Relaxed crystal structures

Ca2Au2Pb (P4/mbm), relaxed in PBE:
{"group": "P4/mbm", "cell": {"a": 8.174, "c": 3.842}, "sites": [["Ca", "4g", 0.1727, 0.6727, 0], ["Au", "4h", 0.3766, 0.8766, 0.5], ["Pb", "2b", 0, 0, 0.5]]}

Y2Au2In (P4/mbm), relaxed in PBE:
{"group": "P4/mbm", "cell": {"a": 7.962, "c": 3.758}, "sites": [["Y", "4g", 0.169, 0.669, 0], ["Au", "4h", 0.3714, 0.8714, 0.5], ["In", "2b", 0, 0, 0.5]]}

Y2InGe2 (P4/mbm), relaxed in PBE:
{"group": "P4/mbm", "cell": {"a": 7.423, "c": 4.202}, "sites": [["Y", "4g", 0.178, 0.678, 0], ["Ge", "4h", 0.3785, 0.8785, 0.5], ["In", "2b", 0, 0, 0.5]]}

Zr3Ge2 (P4/mbm), relaxed in PBE:
{"group": "P4/mbm", "cell": {"a": 7.237, "c": 3.739}, "sites": [["Zr", "4g", 0.1712, 0.6712, 0], ["Ge", "4h", 0.3709, 0.8709, 0.5], ["Zr", "2b", 0, 0, 0.5]]}

Zr3Si2 (P4/mbm), relaxed in PBE:
{"group": "P4/mbm", "cell": {"a": 7.116, "c": 3.7}, "sites": [["Zr", "4g", 0.1741, 0.6741, 0], ["Si", "4h", 0.3776, 0.8776, 0.5], ["Zr", "2b", 0, 0, 0.5]]}

Sc3As2 (P4/mbm), relaxed in PBE:
{"group": "P4/mbm", "cell": {"a": 7.279, "c": 3.749}, "sites": [["Sc", "4g", 0.1542, 0.6542, 0], ["As", "4h", 0.3494, 0.8494, 0.5], ["Sc", "2b", 0, 0, 0.5]]}

Y2ScAs2 (P4/mbm), relaxed in PBE:
{"group": "P4/mbm", "cell": {"a": 7.553, "c": 3.997}, "sites": [["Y", "4g", 0.1568, 0.6568, 0], ["As", "4h", 0.3481, 0.8481, 0.5], ["Sc", "2b", 0, 0, 0.5]]}

Y2MgAs2 (P4/mbm), relaxed in PBE:
{"group": "P4/mbm", "cell": {"a": 7.633, "c": 3.895}, "sites": [["Y", "4g", 0.1558, 0.6558, 0], ["As", "4h", 0.3474, 0.8474, 0.5], ["Mg", "2b", 0, 0, 0.5]]}

Y2ZrAs2 (P4/mbm), relaxed in PBE:
{"group": "P4/mbm", "cell": {"a": 7.526, "c": 3.98}, "sites": [["Y", "4g", 0.1592, 0.6592, 0], ["As", "4h", 0.3509, 0.8509, 0.5], ["Zr", "2b", 0, 0, 0.5]]}

CaY2As2 (P4/mbm), relaxed in PBE:
{"group": "P4/mbm", "cell": {"a": 7.867, "c": 3.975}, "sites": [["Y", "4g", 0.155, 0.655, 0], ["As", "4h", 0.3505, 0.8505, 0.5], ["Ca", "2b", 0, 0, 0.5]]}

Tm2ScAs2 (P4/mbm), relaxed in PBE:
{"group": "P4/mbm", "cell": {"a": 7.475, "c": 3.933}, "sites": [["Tm", "4g", 0.1569, 0.6569, 0], ["As", "4h", 0.349, 0.849, 0.5], ["Sc", "2b", 0, 0, 0.5]]}

Y3As2 (P4/mbm), relaxed in PBE:
{"group": "P4/mbm", "cell": {"a": 7.794, "c": 3.983}, "sites": [["Y", "4g", 0.1548, 0.6548, 0], ["As", "4h", 0.3498, 0.8498, 0.5], ["Y", "2b", 0, 0, 0.5]]}

Gd2ScAs2 (P4/mbm), relaxed in PBE:
{"group": "P4/mbm", "cell": {"a": 7.594, "c": 4.055}, "sites": [["Gd", "4g", 0.1551, 0.6551, 0], ["As", "4h", 0.346, 0.846, 0.5], ["Sc", "2b", 0, 0, 0.5]]}
